Relaxed structures from a DFT study of HBr adsorbed on β-Si3N4(0001) with 6.0 NH2 and 6.0 NH per nm²

They can include metastable forms and reference structures, such as a clean host or a free molecule. Learned potentials proposed many of the starting structures, and made any amorphous part.

A slab (BrH46N69Si45), relaxed in r2SCAN+rVV10 with the first 60 atoms held:
161
Lattice="13.1581 0 0 -6.5791 11.3953 0 0 0 26" pbc="T T F"
H 10.907 0.976 5
H 6.859 1.361 5
H 1.971 1.461 5
H 4.328 4.775 5
H 0.28 5.159 5
H 8.55 5.26 5
H -2.251 8.573 5
H 6.859 8.957 5
H 1.971 9.058 5
H 4.546 1.866 5.36
H -0.657 2.727 5.36
H 9.268 3.005 5.359
H -2.033 5.664 5.36
H 5.922 6.525 5.36
H 2.689 6.803 5.359
H 4.546 9.463 5.36
H -0.657 10.323 5.36
H -3.89 10.602 5.359
N 8.772 0 6.197
Si 10.487 0.212 6.197
Si 7.731 1.379 6.197
Si 1.52 2.207 6.197
N -0.203 2.392 6.197
N 4.609 2.426 6.197
N 8.752 2.779 6.197
N 2.193 3.798 6.197
Si 3.908 4.011 6.197
Si 1.152 5.177 6.197
Si 8.099 6.006 6.197
N -1.97 6.225 6.197
N 6.376 6.191 6.197
N 2.173 6.577 6.197
N -4.386 7.597 6.197
Si -2.672 7.809 6.197
Si 7.731 8.975 6.197
Si 1.52 9.804 6.197
N -0.203 9.989 6.197
N 4.609 10.023 6.197
N -4.406 10.375 6.197
N 4.386 0 7.649
N 10.985 1.02 7.649
N 1.97 1.372 7.649
N 6.782 1.406 7.649
Si 5.059 1.591 7.649
Si -1.152 2.42 7.649
Si 9.251 3.586 7.649
N -2.193 3.799 7.649
N 4.406 4.818 7.649
N 0.203 5.205 7.649
N 8.549 5.171 7.649
Si -1.52 5.389 7.649
Si 5.427 6.218 7.649
Si 2.672 7.384 7.649
N 4.386 7.597 7.649
N -2.173 8.617 7.649
N 1.97 8.969 7.649
N 6.782 9.003 7.649
Si 5.059 9.188 7.649
Si -1.152 10.017 7.649
Si -3.908 11.183 7.649
Si 10.494 0.201 9.107
Si 7.737 1.387 9.102
Si 1.507 2.205 9.106
N -0.219 2.398 9.102
N 4.616 2.411 9.097
N 8.756 2.791 9.091
N 2.193 3.801 9.132
Si 3.917 3.997 9.104
Si 1.162 5.188 9.089
Si 8.085 6.007 9.102
N -1.964 6.21 9.095
N 6.36 6.188 9.095
N 2.181 6.59 9.096
N -4.383 7.596 9.128
Si -2.665 7.799 9.102
Si 7.74 8.987 9.101
Si 1.506 9.806 9.101
N -0.219 9.985 9.095
N 4.62 10.011 9.095
N -4.396 10.388 9.093
N 2.193 11.394 9.126
Si -1.521 5.374 10.547
Si 2.679 7.411 10.549
N 10.985 1.003 10.562
N 1.963 1.38 10.556
N 6.794 1.418 10.554
Si 5.076 1.581 10.559
Si -1.167 2.404 10.566
Si 9.236 3.597 10.554
N 10.956 3.794 10.641
N 4.413 4.798 10.561
N 0.209 5.226 10.55
N 8.531 5.176 10.556
Si 5.418 6.205 10.558
N 4.392 7.598 10.646
N -2.153 8.583 10.563
N 1.952 8.971 10.555
N 6.802 9.008 10.555
Si 5.084 9.188 10.557
Si -1.157 9.999 10.561
Si -3.909 11.197 10.555
N -2.189 11.388 10.647
N -0.148 2.437 11.932
N 4.567 2.441 11.945
N 8.745 2.727 11.938
Si 1.208 5.142 11.94
N 6.415 6.212 11.945
N 2.196 6.522 11.938
N -0.151 10.006 11.942
N 4.583 10.057 11.935
N -4.393 10.308 11.928
Si 10.483 0.226 12.037
Si 7.721 1.359 12.02
Si 1.539 2.186 12.038
Si 3.917 4.013 12.028
Si 8.106 6 12.023
N -2.02 6.218 11.965
Si -2.681 7.82 12.027
Si 7.729 8.954 12.021
Si 1.547 9.81 12.02
N 8.773 0.002 12.162
N 2.201 3.789 12.171
N 8.776 7.584 12.175
H 4.141 1.818 12.634
H 9.507 2.681 12.614
H -2.581 5.596 12.56
H 2.98 6.433 12.588
H 6.078 6.891 12.628
H 4.204 9.429 12.641
H -3.65 10.285 12.625
H -0.485 10.692 12.62
H -0.599 2.697 12.806
H -0.693 5.861 13.12
N 6.727 1.272 13.425
N 2.109 1.37 13.435
N 4.313 4.924 13.439
N 8.701 5.174 13.414
N 0.182 5.377 13.431
N -2.23 8.707 13.429
N 6.735 8.882 13.43
N 2.133 8.992 13.42
H 1.804 0.409 13.518
N 10.865 1.096 13.458
H 6.052 2.005 13.586
H 8.419 4.218 13.572
H 5.286 5.137 13.603
H 1.896 8.026 13.57
H -1.263 8.961 13.56
H 6.103 9.653 13.595
H 11.784 1.293 13.832
H -0.056 4.511 14.01
H 0.672 5.984 14.082
H 10.214 1.011 14.224
H 7.205 1.018 14.278
H 1.827 1.872 14.277
H 3.867 4.582 14.28
H 8.719 5.705 14.272
H -2.671 8.428 14.293
H 7.231 8.64 14.277
H 2.151 9.523 14.278
Br -0.248 3.02 15.447

A slab (BrH46N69Si45), relaxed in r2SCAN+rVV10 with the first 60 atoms held:
161
Lattice="13.1581 0 0 -6.5791 11.3953 0 0 0 26" pbc="T T F"
H 10.907 0.976 5
H 6.859 1.361 5
H 1.971 1.461 5
H 4.328 4.775 5
H 0.28 5.159 5
H 8.55 5.26 5
H -2.251 8.573 5
H 6.859 8.957 5
H 1.971 9.058 5
H 4.546 1.866 5.36
H -0.657 2.727 5.36
H 9.268 3.005 5.359
H -2.033 5.664 5.36
H 5.922 6.525 5.36
H 2.689 6.803 5.359
H 4.546 9.463 5.36
H -0.657 10.323 5.36
H -3.89 10.602 5.359
N 8.772 0 6.197
Si 10.487 0.212 6.197
Si 7.731 1.379 6.197
Si 1.52 2.207 6.197
N -0.203 2.392 6.197
N 4.609 2.426 6.197
N 8.752 2.779 6.197
N 2.193 3.798 6.197
Si 3.908 4.011 6.197
Si 1.152 5.177 6.197
Si 8.099 6.006 6.197
N -1.97 6.225 6.197
N 6.376 6.191 6.197
N 2.173 6.577 6.197
N -4.386 7.597 6.197
Si -2.672 7.809 6.197
Si 7.731 8.975 6.197
Si 1.52 9.804 6.197
N -0.203 9.989 6.197
N 4.609 10.023 6.197
N -4.406 10.375 6.197
N 4.386 0 7.649
N 10.985 1.02 7.649
N 1.97 1.372 7.649
N 6.782 1.406 7.649
Si 5.059 1.591 7.649
Si -1.152 2.42 7.649
Si 9.251 3.586 7.649
N -2.193 3.799 7.649
N 4.406 4.818 7.649
N 0.203 5.205 7.649
N 8.549 5.171 7.649
Si -1.52 5.389 7.649
Si 5.427 6.218 7.649
Si 2.672 7.384 7.649
N 4.386 7.597 7.649
N -2.173 8.617 7.649
N 1.97 8.969 7.649
N 6.782 9.003 7.649
Si 5.059 9.188 7.649
Si -1.152 10.017 7.649
Si -3.908 11.183 7.649
Si 10.491 0.199 9.102
Si 7.738 1.39 9.102
Si 1.506 2.207 9.107
N -0.22 2.389 9.095
N 4.618 2.417 9.092
N 8.758 2.793 9.095
N 2.191 3.799 9.126
Si 3.912 4.001 9.102
Si 1.159 5.188 9.102
Si 8.082 6.005 9.104
N -1.962 6.211 9.096
N 6.359 6.192 9.096
N 2.177 6.592 9.095
N -4.384 7.596 9.132
Si -2.667 7.795 9.089
Si 7.735 8.988 9.106
Si 1.507 9.803 9.103
N -0.219 9.991 9.095
N 4.615 10.008 9.093
N -4.393 10.386 9.102
N 2.191 11.393 9.129
Si -1.501 5.37 10.55
Si -1.164 10.025 10.548
N 4.387 0.01 10.641
N 10.98 1 10.555
N 1.954 1.38 10.562
N 6.796 1.42 10.556
Si 5.076 1.599 10.554
Si -1.164 2.398 10.557
Si 9.243 3.601 10.558
N 10.963 3.792 10.646
N 4.41 4.803 10.554
N 0.214 5.22 10.555
N 8.527 5.175 10.561
Si 5.41 6.209 10.559
Si 2.66 7.398 10.561
N 4.378 7.597 10.646
N -2.157 8.601 10.551
N 1.931 8.968 10.563
N 6.793 9.006 10.556
Si 5.073 9.182 10.555
Si -3.914 11.204 10.565
N -0.161 2.4 11.935
N 4.568 2.458 11.937
N 8.752 2.733 11.945
N -2.03 6.232 11.938
N 6.41 6.22 11.944
N 2.163 6.521 11.942
Si -2.73 7.779 11.942
N 4.544 10.046 11.928
N -4.394 10.305 11.932
Si 10.469 0.225 12.022
Si 7.722 1.374 12.023
Si 1.532 2.203 12.037
Si 3.896 4.029 12.02
Si 1.143 5.15 12.021
Si 8.097 5.997 12.028
Si 7.702 8.97 12.039
Si 1.534 9.807 12.027
N -0.184 10.036 11.965
N 8.759 0.002 12.176
N 2.194 3.797 12.162
N 8.759 7.595 12.172
H 4.148 1.822 12.614
H 9.509 2.683 12.627
H -0.515 3.046 12.639
H -2.501 5.597 12.587
H 2.925 6.467 12.619
H 6.083 6.9 12.634
H 4.154 9.413 12.625
H -0.441 10.832 12.56
H -3.944 10.569 12.805
H -1.157 9.061 13.127
N 10.907 1.121 13.429
N 6.71 1.274 13.414
N 4.317 4.935 13.425
N 0.141 5.051 13.419
N 8.688 5.197 13.438
N -2.016 8.549 13.433
N 6.71 8.887 13.436
N 2.077 8.97 13.428
N 2.093 1.437 13.458
H 6.03 9.631 13.514
H 11.89 1.288 13.588
H 6.025 1.997 13.572
H 8.387 4.247 13.599
H 5.29 5.151 13.586
H -0.58 5.737 13.568
H 1.814 8.005 13.553
H 1.806 0.542 13.832
H -2.647 9.189 14.012
H -1.739 7.819 14.085
H 2.342 2.044 14.224
H 10.456 0.809 14.279
H 7.161 0.993 14.273
H 3.857 4.649 14.278
H 0.589 4.77 14.279
H 8.614 5.752 14.281
H 7.285 8.884 14.278
H 2.051 9.487 14.295
Br -3.843 10.103 15.449

A slab (BrH46N69Si45), relaxed in r2SCAN+rVV10 with the first 60 atoms held:
161
Lattice="13.1581 0 0 -6.5791 11.3953 0 0 0 26" pbc="T T F"
H 10.907 0.976 5
H 6.859 1.361 5
H 1.971 1.461 5
H 4.328 4.775 5
H 0.28 5.159 5
H 8.55 5.26 5
H -2.251 8.573 5
H 6.859 8.957 5
H 1.971 9.058 5
H 4.546 1.866 5.36
H -0.657 2.727 5.36
H 9.268 3.005 5.359
H -2.033 5.664 5.36
H 5.922 6.525 5.36
H 2.689 6.803 5.359
H 4.546 9.463 5.36
H -0.657 10.323 5.36
H -3.89 10.602 5.359
N 8.772 0 6.197
Si 10.487 0.212 6.197
Si 7.731 1.379 6.197
Si 1.52 2.207 6.197
N -0.203 2.392 6.197
N 4.609 2.426 6.197
N 8.752 2.779 6.197
N 2.193 3.798 6.197
Si 3.908 4.011 6.197
Si 1.152 5.177 6.197
Si 8.099 6.006 6.197
N -1.97 6.225 6.197
N 6.376 6.191 6.197
N 2.173 6.577 6.197
N -4.386 7.597 6.197
Si -2.672 7.809 6.197
Si 7.731 8.975 6.197
Si 1.52 9.804 6.197
N -0.203 9.989 6.197
N 4.609 10.023 6.197
N -4.406 10.375 6.197
N 4.386 0 7.649
N 10.985 1.02 7.649
N 1.97 1.372 7.649
N 6.782 1.406 7.649
Si 5.059 1.591 7.649
Si -1.152 2.42 7.649
Si 9.251 3.586 7.649
N -2.193 3.799 7.649
N 4.406 4.818 7.649
N 0.203 5.205 7.649
N 8.549 5.171 7.649
Si -1.52 5.389 7.649
Si 5.427 6.218 7.649
Si 2.672 7.384 7.649
N 4.386 7.597 7.649
N -2.173 8.617 7.649
N 1.97 8.969 7.649
N 6.782 9.003 7.649
Si 5.059 9.188 7.649
Si -1.152 10.017 7.649
Si -3.908 11.183 7.649
N 8.773 0.001 9.126
Si 10.492 0.2 9.102
Si 7.736 1.391 9.107
Si 1.504 2.211 9.089
N -0.219 2.392 9.096
N 4.611 2.41 9.102
N 8.758 2.795 9.095
N 2.191 3.797 9.132
Si 3.915 4.001 9.106
Si 1.159 5.193 9.104
Si 8.084 6.008 9.102
N -1.961 6.213 9.095
N 6.36 6.193 9.093
N 2.183 6.591 9.096
N -4.387 7.6 9.128
Si -2.666 7.797 9.101
Si 7.736 8.986 9.103
Si 1.509 9.805 9.102
N -0.216 9.986 9.092
N 4.62 10.012 9.095
N -4.397 10.388 9.095
Si -1.178 2.413 10.55
Si -3.894 11.189 10.547
N 10.992 1.004 10.555
N 1.948 1.366 10.55
N 6.796 1.415 10.562
Si 5.08 1.586 10.566
Si 9.237 3.608 10.557
N 10.96 3.803 10.646
N 4.402 4.809 10.556
N 0.217 5.221 10.561
N 8.535 5.185 10.555
Si -1.504 5.388 10.558
Si 5.415 6.21 10.555
Si 2.672 7.404 10.559
N 4.39 7.604 10.646
N -2.169 8.599 10.556
N 1.954 8.973 10.554
N 6.801 9.037 10.563
Si 5.077 9.192 10.561
Si -1.154 9.998 10.554
N -2.185 11.389 10.642
Si 1.523 2.273 11.941
N -0.167 2.439 11.938
N 4.541 2.452 11.932
N 8.736 2.739 11.935
N -2.008 6.249 11.945
N 6.428 6.234 11.928
N 2.181 6.533 11.944
N -0.155 10.007 11.937
N 4.567 10.06 11.942
Si 10.467 0.234 12.021
Si 7.72 1.369 12.038
Si 3.916 4.039 12.038
Si 1.145 5.184 12.028
Si 8.118 6.015 12.022
Si -2.671 7.819 12.023
Si 7.726 8.962 12.027
Si 1.541 9.805 12.02
N -4.375 10.335 11.965
N 8.77 0 12.161
N 2.197 3.81 12.171
N -4.378 7.607 12.175
H 9.47 2.724 12.641
H -0.482 3.164 12.588
H -2.427 5.618 12.629
H 2.933 6.477 12.634
H 6.074 6.886 12.627
H 4.14 9.428 12.62
H -3.556 10.158 12.559
H -0.497 10.688 12.615
H 4.539 1.93 12.806
H 1.853 0.269 13.123
N 10.882 1.15 13.42
N 1.835 1.269 13.432
N 4.337 4.941 13.435
N 0.158 5.072 13.439
N 8.678 5.19 13.43
N -2.253 8.747 13.413
N 6.732 8.91 13.428
N 2.114 8.988 13.425
N 6.777 1.264 13.459
H 5.322 5.152 13.521
H 11.836 1.43 13.572
H 8.328 4.257 13.595
H -0.513 5.809 13.604
H 1.817 8.037 13.587
H -1.285 8.979 13.574
H 6.028 9.621 13.557
H 6.145 1.958 13.835
H 2.702 1.497 14.012
H 1.062 1.389 14.082
H 7.177 0.74 14.223
H 10.411 0.904 14.278
H 4.038 4.448 14.276
H 0.676 4.854 14.28
H 8.64 5.74 14.277
H -2.724 8.499 14.271
H 7.193 8.668 14.294
H 2.099 9.53 14.277
Br 4.09 2.076 15.45

A slab (BrH46N69Si45), relaxed in r2SCAN+rVV10 with the first 60 atoms held:
161
Lattice="13.1581 0 0 -6.5791 11.3953 0 0 0 26" pbc="T T F"
H 10.907 0.976 5
H 6.859 1.361 5
H 1.971 1.461 5
H 4.328 4.775 5
H 0.28 5.159 5
H 8.55 5.26 5
H -2.251 8.573 5
H 6.859 8.957 5
H 1.971 9.058 5
H 4.546 1.866 5.36
H -0.657 2.727 5.36
H 9.268 3.005 5.359
H -2.033 5.664 5.36
H 5.922 6.525 5.36
H 2.689 6.803 5.359
H 4.546 9.463 5.36
H -0.657 10.323 5.36
H -3.89 10.602 5.359
N 8.772 0 6.197
Si 10.487 0.212 6.197
Si 7.731 1.379 6.197
Si 1.52 2.207 6.197
N -0.203 2.392 6.197
N 4.609 2.426 6.197
N 8.752 2.779 6.197
N 2.193 3.798 6.197
Si 3.908 4.011 6.197
Si 1.152 5.177 6.197
Si 8.099 6.006 6.197
N -1.97 6.225 6.197
N 6.376 6.191 6.197
N 2.173 6.577 6.197
N -4.386 7.597 6.197
Si -2.672 7.809 6.197
Si 7.731 8.975 6.197
Si 1.52 9.804 6.197
N -0.203 9.989 6.197
N 4.609 10.023 6.197
N -4.406 10.375 6.197
N 4.386 0 7.649
N 10.985 1.02 7.649
N 1.97 1.372 7.649
N 6.782 1.406 7.649
Si 5.059 1.591 7.649
Si -1.152 2.42 7.649
Si 9.251 3.586 7.649
N -2.193 3.799 7.649
N 4.406 4.818 7.649
N 0.203 5.205 7.649
N 8.549 5.171 7.649
Si -1.52 5.389 7.649
Si 5.427 6.218 7.649
Si 2.672 7.384 7.649
N 4.386 7.597 7.649
N -2.173 8.617 7.649
N 1.97 8.969 7.649
N 6.782 9.003 7.649
Si 5.059 9.188 7.649
Si -1.152 10.017 7.649
Si -3.908 11.183 7.649
N 8.771 0.001 9.126
Si 10.491 0.203 9.102
Si 7.739 1.39 9.102
Si 1.503 2.206 9.104
N -0.22 2.394 9.096
N 4.617 2.413 9.096
N 8.756 2.794 9.095
N 2.195 3.798 9.132
Si 3.912 3.996 9.089
Si 1.156 5.189 9.105
Si 8.087 6.006 9.103
N -1.964 6.21 9.093
N 6.36 6.193 9.095
N 2.187 6.587 9.102
N 8.77 7.595 9.128
Si -2.666 7.796 9.102
Si 7.738 8.987 9.102
Si 1.506 9.804 9.107
N -0.22 9.986 9.095
N 4.618 10.014 9.092
N -4.4 10.39 9.095
N 4.422 4.805 10.549
Si 5.415 6.228 10.546
N 10.989 1.005 10.554
N 1.95 1.377 10.56
N 6.793 1.422 10.555
Si 5.078 1.574 10.551
Si -1.168 2.411 10.559
Si 9.239 3.6 10.561
N 10.957 3.799 10.647
N 0.214 5.208 10.555
N 8.51 5.17 10.563
Si -1.506 5.384 10.555
Si 2.665 7.406 10.565
N 4.387 7.608 10.642
N -2.178 8.598 10.555
N 1.955 8.978 10.562
N 6.796 9.017 10.556
Si 5.076 9.196 10.555
Si -1.164 9.996 10.558
Si -3.914 11.198 10.558
N -2.195 11.39 10.647
N -0.168 2.421 11.944
N 4.552 2.438 11.939
N 8.741 2.725 11.943
Si 3.849 3.984 11.94
N -2.033 6.249 11.928
N 2.185 6.507 11.931
N -0.161 9.997 11.935
N 4.569 10.057 11.938
N -4.407 10.332 11.946
Si 10.475 0.232 12.02
Si 7.722 1.353 12.021
Si 1.519 2.2 12.028
Si 1.124 5.172 12.038
Si 8.113 6.01 12.027
N 6.396 6.239 11.964
Si -2.688 7.823 12.022
Si 7.723 8.972 12.023
Si 1.533 9.801 12.038
N 8.773 0 12.162
N 2.181 3.798 12.171
N 8.76 7.6 12.175
H 4.082 1.803 12.589
H 9.502 2.672 12.62
H -0.496 3.1 12.634
H -2.42 5.617 12.627
H 6.139 7.037 12.558
H 4.149 9.42 12.615
H -3.651 10.285 12.629
H -0.515 10.641 12.641
H 2.639 6.769 12.803
H 5.42 5.276 13.114
N 10.896 1.137 13.426
N 6.722 1.255 13.42
N 2.112 1.402 13.438
N 4.561 4.766 13.427
N 0.133 5.087 13.436
N 8.653 5.175 13.429
N -2.254 8.718 13.43
N 6.711 8.871 13.414
H -0.543 5.834 13.52
N 2.096 9.036 13.458
H 1.81 0.453 13.604
H 11.868 1.355 13.588
H 6.004 1.945 13.57
H 8.388 4.21 13.557
H -1.271 8.883 13.596
H 6.025 9.593 13.575
H 1.816 8.139 13.832
H 3.931 5.41 14.002
H 4.838 4.043 14.085
H 2.346 9.643 14.225
H 10.435 0.852 14.278
H 7.173 0.976 14.279
H 2.045 1.96 14.279
H 0.71 5.079 14.277
H 8.626 5.694 14.295
H -2.711 8.409 14.277
H 7.162 8.586 14.272
Br 2.738 6.313 15.449

A slab (BrH46N69Si45), relaxed in r2SCAN+rVV10 with the first 60 atoms held:
161
Lattice="13.1581 0 0 -6.5791 11.3953 0 0 0 26" pbc="T T F"
H 10.907 0.976 5
H 6.859 1.361 5
H 1.971 1.461 5
H 4.328 4.775 5
H 0.28 5.159 5
H 8.55 5.26 5
H -2.251 8.573 5
H 6.859 8.957 5
H 1.971 9.058 5
H 4.546 1.866 5.36
H -0.657 2.727 5.36
H 9.268 3.005 5.359
H -2.033 5.664 5.36
H 5.922 6.525 5.36
H 2.689 6.803 5.359
H 4.546 9.463 5.36
H -0.657 10.323 5.36
H -3.89 10.602 5.359
N 8.772 0 6.197
Si 10.487 0.212 6.197
Si 7.731 1.379 6.197
Si 1.52 2.207 6.197
N -0.203 2.392 6.197
N 4.609 2.426 6.197
N 8.752 2.779 6.197
N 2.193 3.798 6.197
Si 3.908 4.011 6.197
Si 1.152 5.177 6.197
Si 8.099 6.006 6.197
N -1.97 6.225 6.197
N 6.376 6.191 6.197
N 2.173 6.577 6.197
N -4.386 7.597 6.197
Si -2.672 7.809 6.197
Si 7.731 8.975 6.197
Si 1.52 9.804 6.197
N -0.203 9.989 6.197
N 4.609 10.023 6.197
N -4.406 10.375 6.197
N 4.386 0 7.649
N 10.985 1.02 7.649
N 1.97 1.372 7.649
N 6.782 1.406 7.649
Si 5.059 1.591 7.649
Si -1.152 2.42 7.649
Si 9.251 3.586 7.649
N -2.193 3.799 7.649
N 4.406 4.818 7.649
N 0.203 5.205 7.649
N 8.549 5.171 7.649
Si -1.52 5.389 7.649
Si 5.427 6.218 7.649
Si 2.672 7.384 7.649
N 4.386 7.597 7.649
N -2.173 8.617 7.649
N 1.97 8.969 7.649
N 6.782 9.003 7.649
Si 5.059 9.188 7.649
Si -1.152 10.017 7.649
Si -3.908 11.183 7.649
Si 10.489 0.197 9.086
Si 7.734 1.384 9.103
Si 1.51 2.208 9.102
N -0.217 2.393 9.093
N 4.618 2.411 9.097
N 8.763 2.786 9.099
N 2.194 3.798 9.127
Si 3.916 3.998 9.104
Si 1.164 5.191 9.1
Si 8.084 6.008 9.103
N -1.961 6.215 9.093
N 6.358 6.187 9.097
N 2.181 6.594 9.098
N 8.77 7.596 9.123
Si -2.669 7.8 9.101
Si 7.737 8.985 9.105
Si 1.503 9.801 9.108
N -0.221 9.988 9.094
N 4.622 10.012 9.101
N -4.402 10.389 9.095
N 2.194 11.393 9.125
N 10.979 1.02 10.537
Si -1.163 2.424 10.544
Si -1.499 5.395 10.55
N 1.941 1.373 10.559
N 6.793 1.398 10.555
Si 5.075 1.582 10.559
Si 9.247 3.605 10.552
N -2.191 3.808 10.643
N 4.407 4.8 10.558
N 0.218 5.209 10.553
N 8.539 5.18 10.559
Si 5.41 6.205 10.559
Si 2.663 7.411 10.563
N -2.176 8.6 10.553
N 1.952 8.982 10.564
N 6.8 9.006 10.561
Si 5.085 9.181 10.562
Si -1.168 10.004 10.554
Si -3.919 11.194 10.56
N -2.201 11.394 10.649
N 4.386 7.601 10.656
Si 10.428 0.2 11.939
N 4.569 2.454 11.94
N 8.746 2.721 11.927
N 6.415 6.203 11.942
N -2.006 6.259 11.934
N 2.167 6.526 11.937
N -0.166 9.999 11.929
N 4.598 10.079 11.941
N -4.423 10.325 11.942
Si 7.708 1.364 12.032
Si 1.538 2.201 12.025
N -0.175 2.429 11.954
Si 3.895 4.024 12.025
Si 1.15 5.164 12.015
Si 8.109 6.017 12.016
Si -2.679 7.831 12.024
Si 7.715 8.957 12.041
Si 1.522 9.785 12.058
N 8.76 -0.001 12.165
N 2.187 3.791 12.174
N -4.379 7.593 12.168
H 4.177 1.821 12.636
H -0.444 3.207 12.564
H 2.905 6.508 12.639
H 6.083 6.894 12.617
H -3.684 10.315 12.643
H -2.324 5.619 12.655
H 4.33 9.48 12.72
H -0.542 10.598 12.659
H 8.985 3.223 12.774
H 12.003 1.403 13.201
N 11.055 1.047 13.42
N 2.075 1.373 13.436
N 4.31 4.926 13.431
N 0.141 5.075 13.421
N -2.244 8.711 13.438
N 6.771 1.324 13.462
N 8.589 5.158 13.461
N 6.754 8.824 13.451
N 1.971 9.014 13.494
H 1.743 0.434 13.6
H 5.269 5.192 13.59
H -0.458 5.869 13.6
H -1.269 8.872 13.646
H 10.482 1.839 13.698
H 6.07 2.017 13.663
H 1.794 8.039 13.66
H 7.906 4.502 13.819
H 6.099 9.51 13.807
H 11.079 0.347 14.237
H 8.855 5.777 14.216
H 7.203 8.372 14.235
H 2.555 9.443 14.207
H 7.18 0.907 14.285
H 2.046 1.919 14.286
H 3.841 4.672 14.287
H 0.643 4.819 14.261
H -2.773 8.505 14.272
Br 4.428 10.249 15.635

A slab (BrH46N69Si45), relaxed in r2SCAN+rVV10 with the first 60 atoms held:
161
Lattice="13.1581 0 0 -6.5791 11.3953 0 0 0 26" pbc="T T F"
H 10.907 0.976 5
H 6.859 1.361 5
H 1.971 1.461 5
H 4.328 4.775 5
H 0.28 5.159 5
H 8.55 5.26 5
H -2.251 8.573 5
H 6.859 8.957 5
H 1.971 9.058 5
H 4.546 1.866 5.36
H -0.657 2.727 5.36
H 9.268 3.005 5.359
H -2.033 5.664 5.36
H 5.922 6.525 5.36
H 2.689 6.803 5.359
H 4.546 9.463 5.36
H -0.657 10.323 5.36
H -3.89 10.602 5.359
N 8.772 0 6.197
Si 10.487 0.212 6.197
Si 7.731 1.379 6.197
Si 1.52 2.207 6.197
N -0.203 2.392 6.197
N 4.609 2.426 6.197
N 8.752 2.779 6.197
N 2.193 3.798 6.197
Si 3.908 4.011 6.197
Si 1.152 5.177 6.197
Si 8.099 6.006 6.197
N -1.97 6.225 6.197
N 6.376 6.191 6.197
N 2.173 6.577 6.197
N -4.386 7.597 6.197
Si -2.672 7.809 6.197
Si 7.731 8.975 6.197
Si 1.52 9.804 6.197
N -0.203 9.989 6.197
N 4.609 10.023 6.197
N -4.406 10.375 6.197
N 4.386 0 7.649
N 10.985 1.02 7.649
N 1.97 1.372 7.649
N 6.782 1.406 7.649
Si 5.059 1.591 7.649
Si -1.152 2.42 7.649
Si 9.251 3.586 7.649
N -2.193 3.799 7.649
N 4.406 4.818 7.649
N 0.203 5.205 7.649
N 8.549 5.171 7.649
Si -1.52 5.389 7.649
Si 5.427 6.218 7.649
Si 2.672 7.384 7.649
N 4.386 7.597 7.649
N -2.173 8.617 7.649
N 1.97 8.969 7.649
N 6.782 9.003 7.649
Si 5.059 9.188 7.649
Si -1.152 10.017 7.649
Si -3.908 11.183 7.649
N 8.772 0 9.131
Si 10.493 0.2 9.102
Si 7.738 1.391 9.102
Si 1.506 2.208 9.102
N -0.219 2.392 9.095
N 4.617 2.413 9.096
N 8.759 2.793 9.095
N 2.193 3.798 9.131
Si 3.914 3.999 9.103
Si 1.159 5.189 9.102
Si 8.085 6.007 9.102
N -1.962 6.212 9.095
N 6.36 6.19 9.095
N 2.181 6.59 9.095
N -4.386 7.597 9.131
Si -2.665 7.797 9.102
Si 7.738 8.987 9.102
Si 1.506 9.805 9.102
N -0.219 9.988 9.095
N 4.617 10.01 9.095
N -4.398 10.389 9.095
N 4.387 -0.001 10.649
N 10.99 1.003 10.556
N 1.952 1.375 10.557
N 6.795 1.42 10.556
Si 5.075 1.587 10.557
Si -1.165 2.41 10.555
Si 9.245 3.603 10.556
N -2.195 3.8 10.647
N 4.411 4.801 10.557
N 0.215 5.22 10.557
N 8.531 5.176 10.557
Si -1.505 5.386 10.556
Si 5.416 6.206 10.557
Si 2.668 7.4 10.557
N 4.387 7.597 10.649
N -2.168 8.599 10.557
N 1.952 8.973 10.556
N 6.795 9.018 10.557
Si 5.075 9.184 10.557
Si -1.162 10.004 10.556
Si -3.91 11.197 10.556
N -0.16 2.426 11.936
N 4.557 2.451 11.938
N 8.753 2.726 11.938
N 6.422 6.22 11.938
N -2.017 6.251 11.939
N 2.176 6.523 11.939
N -0.157 10.016 11.938
N 4.562 10.05 11.939
N -4.402 10.322 11.94
Si 10.476 0.227 12.019
Si 7.724 1.363 12.019
Si 1.534 2.211 12.014
Si 3.896 4.026 12.022
Si 1.144 5.162 12.019
Si 8.116 6.008 12.02
Si -2.681 7.824 12.02
Si 7.724 8.96 12.02
Si 1.538 9.806 12.019
N 8.772 0 12.182
N 2.191 3.798 12.181
N -4.386 7.598 12.184
H 4.157 1.82 12.63
H 9.508 2.683 12.621
H -0.497 3.108 12.615
H -2.434 5.618 12.621
H 2.931 6.476 12.622
H 6.081 6.896 12.622
H 4.144 9.417 12.62
H -3.641 10.269 12.618
H -0.496 10.696 12.618
N 10.916 1.131 13.426
N 6.723 1.29 13.423
N 2.064 1.374 13.441
N 4.336 4.926 13.43
N 0.145 5.091 13.429
N 8.676 5.176 13.428
N -2.242 8.729 13.426
N 6.723 8.893 13.428
N 2.1 8.974 13.427
H 1.752 0.414 13.517
H 5.319 5.127 13.548
H 11.895 1.34 13.556
H 6.059 2.034 13.578
H 8.36 4.226 13.561
H -0.522 5.837 13.562
H 1.791 8.022 13.56
H -1.263 8.937 13.561
H 6.053 9.637 13.558
H 10.487 0.808 14.282
H 7.197 1.037 14.278
H 1.828 1.888 14.281
H 3.939 4.555 14.283
H 0.649 4.89 14.282
H 8.61 5.712 14.282
H -2.677 8.414 14.282
H 7.219 8.687 14.283
H 2.037 9.509 14.282
Br 4.111 1.821 15.947
H 4.698 2.223 17.18
